Relaxed point defects in NiMnO3 (R-3)

Each is one defect in a periodic cell, named by the atoms that it adds and removes. Nearby atoms may have rearranged, and its site needn't be the most stable one. Unless it was free, the lattice is the bulk crystal's, which may come from another functional.

One O vacancy (Mn26Ni26O77, net moment 28 μB), relaxed in r2SCAN+U:
129
Lattice="-2.4541 9.9182 4.5394 9.8165 -2.8338 4.5394 7.3623 7.0844 -4.5394" pbc="T T T"
Ni 7.37 7.008 -2.621
Ni 7.349 4.241 -1.961
Ni 9.814 8.5 -1.948
O 4.219 4.165 -1.066
O 9.123 4.165 -1.057
O 11.449 5.838 -1.076
O 6.51 5.867 -1.102
O 3.936 7.014 -1.073
O 8.816 7.011 -1.08
O 9.016 10.1 -1.074
O 6.371 11.267 -1.105
Mn 14.723 5.662 -0.154
Mn 7.369 9.98 -0.153
Mn 2.451 1.41 -0.123
Mn 4.889 5.671 -0.146
Mn 9.808 5.654 -0.133
Mn 4.904 14.154 -0.145
Mn 4.903 2.835 0.135
Mn 9.816 2.826 0.135
Mn 2.438 7.083 0.136
Mn 12.258 7.091 0.125
Mn 4.897 11.331 0.124
Mn 7.358 7.039 0.183
Mn 9.818 11.354 0.159
O 5.59 4.34 1.041
O 10.518 4.313 1.042
O 3.394 5.742 1.049
O 13.211 5.725 1.038
O 5.673 6.945 1.042
O 10.634 6.929 1.045
O 8.011 8.602 1.007
O 5.836 9.982 1.019
O 5.585 12.814 1.048
O 3.127 0.074 1.061
O 0.927 1.479 1.093
O 5.861 1.5 1.059
O 10.77 1.49 1.062
O 3.27 2.668 1.065
O 8.183 2.655 1.063
O 13.092 2.661 1.064
O 0.675 4.318 1.066
O 15.402 4.331 1.079
O 8.4 5.655 1.122
O 0.813 6.92 1.06
O 15.538 6.897 1.098
O 3.111 8.578 1.06
O 12.943 8.577 1.056
O 10.774 10.001 1.062
O 3.262 11.171 1.052
O 8.255 11.259 1.146
O 10.512 12.853 1.063
O 3.406 14.241 1.056
O 8.325 14.266 1.061
O 5.738 15.392 1.063
Ni 9.792 8.501 1.938
Ni 4.906 0.001 1.957
Ni 2.454 4.247 1.979
Ni 7.369 4.222 1.966
Ni 12.255 4.227 1.957
Ni 4.885 8.512 1.965
Ni 14.713 8.508 1.957
Ni 2.444 12.746 1.958
Ni 7.376 12.778 1.978
Ni 14.601 5.66 2.499
Ni 7.366 9.929 2.539
Ni 7.36 1.411 2.574
Ni 12.26 1.404 2.579
Ni 9.815 5.646 2.572
Ni -0.001 5.672 2.576
Ni 4.905 5.674 2.566
Ni 2.444 9.92 2.573
Ni 12.255 9.915 2.569
Ni 9.821 14.176 2.575
O 8.994 -1.263 3.483
O 6.413 -0.085 3.479
O 11.303 -0.091 3.495
O 4.231 1.339 3.474
O 9.13 1.323 3.491
O 6.539 2.99 3.477
O 11.442 2.986 3.477
O 3.964 4.178 3.478
O 8.861 4.151 3.485
O 1.775 5.601 3.486
O 6.683 5.589 3.469
O 11.581 5.584 3.478
O -0.823 7.243 3.473
O 4.086 7.249 3.473
O 8.988 7.244 3.464
O 13.889 7.222 3.46
O 1.493 8.422 3.473
O 6.406 8.425 3.465
O 11.303 8.414 3.47
O -0.687 9.839 3.484
O 4.222 9.842 3.475
O 9.132 9.838 3.474
O 14.025 9.841 3.473
O 1.62 11.49 3.485
O 6.539 11.49 3.477
O 11.448 11.497 3.478
O 3.943 12.667 3.475
O 8.867 12.684 3.498
O 13.769 12.67 3.484
O 11.598 14.088 3.478
Mn 4.903 2.842 4.399
Mn 9.809 2.824 4.408
Mn 2.458 7.091 4.402
Mn 7.358 7.086 4.389
Mn 12.253 7.081 4.4
Mn 4.908 11.332 4.4
Mn 9.809 11.33 4.401
Mn 9.813 -0.008 4.687
Mn 7.359 4.25 4.67
Mn 0.005 8.497 4.669
Mn 4.909 8.503 4.668
Mn 9.806 8.499 4.662
Mn 12.265 12.739 4.675
O 8.312 2.915 5.599
O 5.727 4.092 5.597
O 8.038 5.747 5.592
O 5.864 7.168 5.593
O 10.76 7.165 5.595
O 3.278 8.35 5.597
O 8.176 8.34 5.594
O 5.585 9.993 5.597
O 10.486 9.99 5.597
Ni 4.916 5.67 6.498
Ni 9.809 5.667 6.497
Ni 7.357 9.912 6.501
Ni 7.361 7.081 7.105
